Relaxed crystal structures

LaAu2InO4 (P4mm), relaxed in r2SCAN:
{"group": "P4mm", "cell": {"a": 4.325, "c": 6.868}, "sites": [["La", "1a", 0, 0, 0], ["Au", "2c", 0.5, 0, 0.4206], ["In", "1b", 0.5, 0.5, 0.7057], ["O", "2c", 0.5, 0, 0.1342], ["O", "2c", 0.5, 0, 0.7323]]}

LaAu2InO4 (Pbcn), relaxed in r2SCAN:
{"group": "Pbcn", "cell": {"a": 12.098, "b": 7.231, "c": 6.196}, "sites": [["In", "4c", 0, 0.1168, 0.25], ["La", "4c", 0, 0.6367, 0.25], ["Au", "8d", 0.2518, 0.1237, 0.584], ["O", "8d", 0.0857, 0.1004, 0.5657], ["O", "8d", 0.0827, 0.6466, 0.6037]]}

LaAu2InO4 (P2/c), relaxed in r2SCAN:
{"group": "P2/c", "cell": {"a": 5.582, "b": 8.164, "c": 5.813, "beta": 99.83}, "sites": [["La", "2e", 0, 0.352, 0.25], ["Au", "2a", 0, 0, 0], ["Au", "2d", 0.5, 0, 0], ["In", "2f", 0.5, 0.6148, 0.25], ["O", "4g", 0.2634, 0.4499, 0.9959], ["O", "4g", 0.268, 0.1901, 0.5421]]}

LaAu2InO4 (P-1), relaxed in r2SCAN:
{"group": "P-1", "cell": {"a": 6.444, "b": 7.195, "c": 6.14, "alpha": 89.99, "beta": 80.01, "gamma": 106.69}, "sites": [["In", "2i", 0.007, 0.1173, 0.2474], ["La", "2i", -0.0598, 0.6177, 0.263], ["O", "2i", 0.18, 0.1378, 0.5314], ["O", "2i", 0.1596, 0.6979, 0.5513], ["O", "2i", 0.1643, 0.9286, 0.041], ["O", "2i", 0.1693, 0.4071, 0.0916], ["Au", "2i", 0.5105, 0.2191, 0.4928], ["Au", "1d", 0.5, 0, 0], ["Au", "1e", 0.5, 0.5, 0]]}

LaAu2InO4 (P212121), relaxed in r2SCAN:
{"group": "P2_12_12_1", "cell": {"a": 6.081, "b": 12.142, "c": 14.25}, "sites": [["La", "4a", 0.2463, 0.0335, 0.4425], ["La", "4a", 0.2491, 0.4512, 0.1892], ["Au", "4a", 0.0501, 0.2428, 0.3153], ["Au", "4a", 0.0716, 0.2464, 0.0508], ["Au", "4a", 0.0971, 0.2579, 0.5745], ["Au", "4a", 0.1128, 0.2539, 0.8104], ["In", "4a", 0.2479, 0.9947, 0.6853], ["In", "4a", 0.2494, 0.5019, 0.4316], ["O", "4a", 0.0513, 0.4074, 0.3321], ["O", "4a", 0.0582, 0.0927, 0.584], ["O", "4a", 0.0753, 0.0811, 0.0668], ["O", "4a", 0.0811, 0.4207, 0.8117], ["O", "4a", 0.0634, 0.0792, 0.2973], ["O", "4a", 0.0716, 0.4122, 0.0406], ["O", "4a", 0.1303, 0.4227, 0.5617], ["O", "4a", 0.1336, 0.0865, 0.8103]]}

LaAu2InO4 (R3), relaxed in r2SCAN:
{"group": "R3", "cell": {"a": 6.087, "c": 36.697}, "sites": [["La", "3a", 0, 0, 0.011], ["In", "3a", 0, 0, 0.3344], ["In", "3a", 0, 0, 0.6672], ["In", "3a", 0, 0, 0.5034], ["La", "3a", 0, 0, 0.153], ["La", "3a", 0, 0, 0.8534], ["O", "9b", 0.3767, 0.0013, 0.0311], ["O", "9b", 0.6513, -0.0012, 0.9749], ["Au", "9b", 0.3893, 0.0042, 0.0864], ["Au", "9b", 0.6231, -0.0049, 0.9197], ["O", "9b", 0.3906, 0.004, 0.1413], ["O", "9b", 0.6087, -0.0053, 0.8647]]}

LaAu2InO4 (P-3), relaxed in r2SCAN:
{"group": "P-3", "cell": {"a": 6.041, "c": 24.388}, "sites": [["In", "1a", 0, 0, 0], ["In", "2d", "1/3", "2/3", 0.9972], ["In", "2c", 0, 0, 0.2478], ["In", "1b", 0, 0, 0.5], ["La", "2d", "1/3", "2/3", 0.2752], ["La", "2d", "1/3", "2/3", 0.7777], ["La", "2d", "1/3", "2/3", 0.4729], ["O", "6g", 0.0068, 0.3365, 0.0394], ["Au", "6g", 0.0446, 0.3406, 0.1228], ["O", "6g", 0.0627, 0.3411, 0.2053], ["O", "6g", 0.939, 0.6608, 0.2914], ["Au", "6g", 0.9295, 0.6584, 0.3743], ["O", "6g", 0.9378, 0.6593, 0.4571]]}

LaAu2InO4 (P-3c1), relaxed in r2SCAN:
{"group": "P-3c1", "cell": {"a": 6.025, "c": 24.927}, "sites": [["In", "2b", 0, 0, 0], ["In", "4d", "1/3", "2/3", 1.0023], ["La", "2a", 0, 0, 0.25], ["La", "4d", "1/3", "2/3", 0.2267], ["O", "12g", 0.3354, 0.0047, 0.0387], ["Au", "12g", 0.3492, 0.0353, 0.1204], ["O", "12g", 0.3613, 0.0529, 0.2009]]}

LaAu2InO4 (Cmcm), relaxed in r2SCAN:
{"group": "Cmcm", "cell": {"a": 7.097, "b": 12.505, "c": 12.102}, "sites": [["In", "8e", 0.2471, 0, 0], ["La", "8f", 0, 0.2515, 0.0381], ["O", "8f", 0, 0.4362, 0.086], ["O", "8f", 0, 0.9225, 0.0811], ["O", "16h", 0.2728, 0.1539, 0.0827], ["Au", "4c", 0, 0.4362, 0.25], ["Au", "4c", 0, 0.9214, 0.25], ["Au", "8g", 0.277, 0.1537, 0.25]]}

LaAu2InO4 (P-1), relaxed in r2SCAN:
{"group": "P-1", "cell": {"a": 5.618, "b": 5.957, "c": 29.974, "alpha": 89.96, "beta": 90.71, "gamma": 89.99}, "sites": [["La", "1a", 0, 0, 0], ["La", "1e", 0.5, 0.5, 0], ["O", "2i", 0.2545, 0.2529, 0.0484], ["O", "2i", 0.7511, 0.2515, 0.0491], ["O", "2i", 0.2544, 0.7469, 0.0484], ["O", "2i", 0.7511, 0.7481, 0.049], ["La", "2i", 0.0007, 0.4997, 0.0952], ["Au", "2i", 0.5037, 0.2376, 0.0961], ["Au", "2i", 0.5037, 0.7619, 0.0961], ["O", "2i", 0.2581, 0.2553, 0.1433], ["O", "2i", 0.7437, 0.2566, 0.1466], ["O", "2i", 0.2581, 0.7444, 0.1432], ["O", "2i", 0.7437, 0.7423, 0.1465], ["La", "2i", 0.0097, -0.0009, 0.1823], ["La", "2i", 0.4863, 0.4991, 0.194], ["O", "2i", 0.2152, 0.7451, 0.2352], ["O", "2i", 0.2192, 0.2509, 0.2353], ["In", "2i", 0.0503, 0.4986, 0.277], ["In", "2i", 0.3855, -0.0019, 0.2767], ["O", "2i", 0.7475, 0.9813, 0.2697], ["O", "2i", 0.6857, 0.4813, 0.2714], ["O", "2i", 0.2345, 0.743, 0.324], ["O", "2i", 0.2059, 0.2426, 0.324], ["In", "2i", -0.0803, 0.9947, 0.3316], ["In", "2i", 0.5174, 0.494, 0.3336], ["O", "2i", 0.7638, 0.7176, 0.3633], ["O", "2i", 0.6834, 0.2169, 0.3643], ["Au", "2i", 0.2798, 0.2422, 0.4292], ["Au", "2i", 0.2139, 0.7418, 0.4293], ["Au", "2i", 0.7909, 0.2637, 0.431], ["Au", "2i", 0.7055, 0.7632, 0.4314], ["Au", "1b", 0, 0, 0.5], ["Au", "1g", 0, 0.5, 0.5], ["Au", "1f", 0.5, 0, 0.5], ["Au", "1h", 0.5, 0.5, 0.5]]}

LaAu2InO4 (P-1), no spin, relaxed in r2SCAN:
{"group": "P-1", "cell": {"a": 6.351, "b": 5.699, "c": 27.433, "alpha": 92.61, "beta": 93.31, "gamma": 90.05}, "sites": [["La", "1a", 0, 0, 0], ["La", "1e", 0.5, 0.5, 0], ["O", "2i", 0.2703, 0.2618, 0.0523], ["O", "2i", 0.7559, 0.2619, 0.0522], ["O", "2i", 0.2696, 0.7609, 0.0525], ["O", "2i", 0.7568, 0.761, 0.0524], ["La", "2i", 0.5252, 0.0201, 0.1004], ["Au", "2i", 0.2643, 0.522, 0.1035], ["Au", "2i", 0.7879, 0.5222, 0.1033], ["O", "2i", 0.3007, 0.2855, 0.156], ["O", "2i", 0.7783, 0.2858, 0.1559], ["O", "2i", 0.2987, 0.7786, 0.157], ["O", "2i", 0.7804, 0.779, 0.1568], ["La", "2i", 0.0472, 0.0421, 0.1887], ["La", "2i", 0.552, 0.5341, 0.2052], ["O", "2i", 0.0659, 0.8659, 0.2693], ["O", "2i", 0.3313, 0.3579, 0.2712], ["In", "2i", 0.0754, 0.5321, 0.3079], ["In", "2i", 0.3317, 0.0312, 0.3117], ["O", "2i", 0.5689, 0.8363, 0.274], ["O", "2i", 0.8069, 0.3567, 0.2716], ["O", "2i", 0.3218, 0.713, 0.3537], ["O", "2i", 0.0947, 0.2156, 0.3516], ["In", "2i", 0.8287, 0.031, 0.3128], ["In", "2i", 0.5785, 0.5299, 0.3229], ["O", "2i", 0.8464, 0.714, 0.3551], ["O", "2i", 0.5925, 0.1996, 0.356], ["Au", "2i", 0.2283, 0.2444, 0.4286], ["Au", "2i", 0.2278, 0.7456, 0.4297], ["Au", "2i", 0.7428, 0.2367, 0.4311], ["Au", "2i", 0.7279, 0.7359, 0.4309], ["Au", "1b", 0, 0, 0.5], ["Au", "1g", 0, 0.5, 0.5], ["Au", "1f", 0.5, 0, 0.5], ["Au", "1h", 0.5, 0.5, 0.5]]}

LaAu2InO4 (P-1), relaxed in r2SCAN:
{"group": "P-1", "cell": {"a": 6.352, "b": 5.705, "c": 27.499, "alpha": 95.3, "beta": 93.29, "gamma": 90.02}, "sites": [["La", "1a", 0, 0, 0], ["La", "1e", 0.5, 0.5, 0], ["O", "2i", 0.2697, 0.274, 0.0525], ["O", "2i", 0.757, 0.2739, 0.0525], ["O", "2i", 0.2705, 0.7728, 0.0523], ["O", "2i", 0.7559, 0.7727, 0.0522], ["La", "2i", 0.5252, 0.0464, 0.1005], ["Au", "2i", 0.264, 0.5466, 0.1035], ["Au", "2i", 0.7881, 0.5466, 0.1034], ["O", "2i", 0.2981, 0.3253, 0.157], ["O", "2i", 0.7812, 0.3254, 0.157], ["O", "2i", 0.3008, 0.8181, 0.1561], ["O", "2i", 0.7777, 0.8181, 0.156], ["La", "2i", 0.0474, 0.0831, 0.1894], ["La", "2i", 0.5515, 0.5989, 0.2046], ["O", "2i", 0.0675, 0.2914, 0.2722], ["O", "2i", 0.3231, 0.8019, 0.2709], ["O", "2i", 0.5671, 0.3166, 0.2711], ["O", "2i", 0.8148, 0.8021, 0.2708], ["In", "2i", 0.0768, 0.9833, 0.3143], ["In", "2i", 0.5766, 0.9947, 0.3126], ["In", "2i", 0.3288, 0.4878, 0.3141], ["In", "2i", 0.8323, 0.4878, 0.3138], ["O", "2i", 0.3345, 0.1766, 0.3542], ["O", "2i", 0.8336, 0.1769, 0.3541], ["O", "2i", 0.0928, 0.6754, 0.3541], ["O", "2i", 0.5938, 0.6807, 0.3542], ["Au", "2i", 0.2283, 0.2227, 0.4303], ["Au", "2i", 0.2377, 0.7232, 0.4307], ["Au", "2i", 0.7283, 0.2243, 0.4301], ["Au", "2i", 0.7363, 0.7239, 0.4298], ["Au", "1b", 0, 0, 0.5], ["Au", "1g", 0, 0.5, 0.5], ["Au", "1f", 0.5, 0, 0.5], ["Au", "1h", 0.5, 0.5, 0.5]]}

LaAu2InO4 (P-1), relaxed in r2SCAN:
{"group": "P-1", "cell": {"a": 6.35, "b": 5.704, "c": 27.521, "alpha": 95.21, "beta": 93.27, "gamma": 90.02}, "sites": [["La", "2i", 0.7519, 0.7528, 0.0077], ["O", "2i", 0.0222, 0.028, 0.0516], ["O", "2i", 0.5036, 1.0278, 0.0516], ["O", "2i", 0.0231, 0.5167, 0.0513], ["O", "2i", 0.502, 0.5165, 0.0513], ["La", "2i", 0.2746, 0.7953, 0.0994], ["Au", "2i", 0.0162, 0.2955, 0.1029], ["Au", "2i", 0.5349, 0.2955, 0.1029], ["O", "2i", 0.0476, 0.0731, 0.1564], ["O", "2i", 0.5304, 0.0732, 0.1564], ["O", "2i", 0.0501, 0.5678, 0.1553], ["O", "2i", 0.5267, 0.5681, 0.1552], ["La", "2i", 0.7968, 0.8314, 0.1893], ["La", "2i", 0.3007, 0.3479, 0.2038], ["O", "2i", 0.8178, 0.0426, 0.2716], ["O", "2i", 0.0722, 0.5533, 0.2701], ["O", "2i", 0.3171, 0.0685, 0.2703], ["O", "2i", 0.5654, 0.5539, 0.2698], ["In", "2i", 0.827, 0.7345, 0.3139], ["In", "2i", 0.3264, 0.7462, 0.3113], ["In", "2i", 0.0784, 0.2391, 0.3134], ["In", "2i", 0.5827, 0.2394, 0.3129], ["O", "2i", 0.0853, 0.9272, 0.3535], ["O", "2i", 0.5828, 0.9278, 0.3531], ["O", "2i", 0.8427, 0.4261, 0.3536], ["O", "2i", 0.3436, 0.4318, 0.3529], ["Au", "2i", 0.9906, 0.9777, 0.4306], ["Au", "2i", 0.9819, 0.4783, 0.4311], ["Au", "2i", 0.4838, 0.9792, 0.4292], ["Au", "2i", 0.4734, 0.4791, 0.4289], ["Au", "2i", 0.2575, 0.2502, 0.5007], ["Au", "2i", 0.2511, 0.7504, 0.5008]]}

LaAu2InO4 (P-1), relaxed in r2SCAN:
{"group": "P-1", "cell": {"a": 6.358, "b": 5.663, "c": 27.871, "alpha": 93.52, "beta": 93.23, "gamma": 90.01}, "sites": [["La", "2i", 0.7519, 0.7517, 0.0076], ["O", "2i", 0.022, 0.0203, 0.0509], ["O", "2i", 0.5034, 0.0202, 0.0509], ["O", "2i", 0.0231, 0.5099, 0.0506], ["O", "2i", 0.5019, 0.5098, 0.0506], ["La", "2i", 0.2743, 0.7815, 0.0982], ["Au", "2i", 1.0157, 0.2811, 0.1016], ["Au", "2i", 0.5346, 0.2811, 0.1016], ["O", "2i", 0.047, 0.0512, 0.1545], ["O", "2i", 0.5298, 0.0513, 0.1545], ["O", "2i", 0.0495, 0.5466, 0.1534], ["O", "2i", 0.5261, 0.5466, 0.1534], ["La", "2i", 0.7962, 0.8049, 0.1871], ["La", "2i", 0.2998, 0.3198, 0.2012], ["O", "2i", 0.8177, 0.0075, 0.2682], ["O", "2i", 0.0705, 0.5176, 0.2665], ["O", "2i", 0.3172, 0.0314, 0.267], ["O", "2i", 0.5639, 0.5181, 0.2665], ["In", "2i", 0.828, 0.6928, 0.3098], ["In", "2i", 0.3274, 0.704, 0.3076], ["In", "2i", 0.0759, 0.1973, 0.3094], ["In", "2i", 0.5797, 0.1976, 0.3091], ["O", "2i", 0.0883, 0.8778, 0.3485], ["O", "2i", 0.5868, 0.8783, 0.3484], ["O", "2i", 0.8375, 0.3769, 0.3487], ["O", "2i", 0.3375, 0.3822, 0.3482], ["Au", "2i", 0.1079, 0.8936, 0.4264], ["Au", "2i", 0.6056, 0.9004, 0.4262], ["Au", "2i", 0.8578, 0.3996, 0.4272], ["Au", "2i", 0.3559, 0.3984, 0.4257], ["Au", "2i", 0.1278, 0.2462, 0.4998], ["Au", "2i", 0.6222, 0.2522, 0.5]]}

LaAg2InO4 (P-3), no spin, relaxed in r2SCAN:
{"group": "P-3", "cell": {"a": 6.006, "c": 24.986}, "sites": [["In", "1a", 0, 0, 0], ["In", "2d", "1/3", "2/3", 0.9976], ["In", "2c", 0, 0, 0.2478], ["In", "1b", 0, 0, 0.5], ["La", "2d", "1/3", "2/3", 0.2705], ["La", "2d", "1/3", "2/3", 0.7733], ["La", "2d", "1/3", "2/3", 0.4774], ["O", "6g", 0.0063, 0.3362, 0.0396], ["Ag", "6g", 0.0539, 0.3389, 0.1222], ["O", "6g", 0.0551, 0.337, 0.2045], ["O", "6g", 0.9455, 0.6646, 0.2921], ["Ag", "6g", 0.9171, 0.662, 0.3742], ["O", "6g", 0.9441, 0.663, 0.4564]]}

LaAg2InO4 (P-1), no spin, relaxed in r2SCAN:
{"group": "P-1", "cell": {"a": 6.334, "b": 5.64, "c": 27.98, "alpha": 91.04, "beta": 86.86, "gamma": 89.96}, "sites": [["La", "2i", 0.7482, 0.7512, 0.0072], ["O", "2i", -0.0007, 0.0107, 0.0503], ["O", "2i", 0.4762, 0.0106, 0.0503], ["O", "2i", -0.0014, 0.4989, 0.0505], ["O", "2i", 0.4772, 0.4989, 0.0505], ["La", "2i", 0.2263, 0.7569, 0.098], ["Ag", "2i", 0.9609, 0.259, 0.1007], ["Ag", "2i", 0.4903, 0.2588, 0.1007], ["O", "2i", -0.0247, 0.0148, 0.1521], ["O", "2i", 0.4508, 0.0146, 0.1521], ["O", "2i", -0.0266, 0.5091, 0.1531], ["O", "2i", 0.4524, 0.5089, 0.1532], ["La", "2i", 0.7052, 0.7683, 0.1853], ["La", "2i", 0.2013, 0.2565, 0.2005], ["O", "2i", 0.947, 0.0665, 0.2656], ["O", "2i", 0.1841, 0.5471, 0.2684], ["O", "2i", 0.424, 0.0666, 0.2654], ["O", "2i", 0.6863, 0.5751, 0.2638], ["In", "2i", 0.9272, 0.7354, 0.3063], ["In", "2i", 0.4236, 0.7358, 0.3059], ["In", "2i", 0.1732, 0.2324, 0.3159], ["In", "2i", 0.6769, 0.2374, 0.302], ["O", "2i", 0.1651, 0.8972, 0.3494], ["O", "2i", 0.6658, 0.9128, 0.3445], ["O", "2i", 0.9049, 0.4095, 0.3479], ["O", "2i", 0.4267, 0.4099, 0.3471], ["Ag", "2i", 0.1311, 0.8973, 0.4268], ["Ag", "2i", 0.6441, 0.9181, 0.4217], ["Ag", "2i", 0.8885, 0.4084, 0.4254], ["Ag", "2i", 0.4101, 0.4382, 0.4241], ["Ag", "2i", 0.144, 0.2564, 0.4988], ["Ag", "2i", 0.6177, 0.2369, 0.4997]]}

LaAu2InO4 (P-1), relaxed in r2SCAN:
{"group": "P-1", "cell": {"a": 6.038, "b": 10.568, "c": 12.172, "alpha": 90.02, "beta": 89.92, "gamma": 89.9}, "sites": [["La", "2i", 0.2459, 0.0865, 0.0483], ["La", "2i", 0.2503, 0.0841, 0.4494], ["La", "2i", 0.2512, 0.4174, 0.5528], ["Au", "2i", 0.0485, 0.8873, 0.2484], ["Au", "2i", 0.0603, 0.2857, 0.2536], ["Au", "2i", 0.1251, 0.5779, 0.2494], ["Au", "2i", 0.3555, 0.9167, 0.7526], ["Au", "2i", 0.431, 0.2331, 0.7564], ["Au", "2i", 0.4424, 0.6007, 0.7506], ["In", "2i", 0.2492, 0.7376, 0.0024], ["In", "2i", 0.2495, 0.4215, 0.991], ["In", "2i", 0.2526, 0.7506, 0.4972], ["O", "2i", 0.0526, 0.8917, 0.4138], ["O", "2i", 0.0595, 0.2793, 0.4183], ["O", "2i", 0.0649, 0.2829, 0.0877], ["O", "2i", 0.0615, 0.8881, 0.0827], ["O", "2i", 0.0881, 0.5772, 0.0834], ["O", "2i", 0.1424, 0.5802, 0.4145], ["O", "2i", 0.3593, 0.9187, 0.5864], ["O", "2i", 0.3651, 0.9107, 0.9194], ["O", "2i", 0.4216, 0.2567, 0.9229], ["O", "2i", 0.4254, 0.5812, 0.9171], ["O", "2i", 0.4386, 0.2197, 0.5899], ["O", "2i", 0.4502, 0.6121, 0.5851]]}
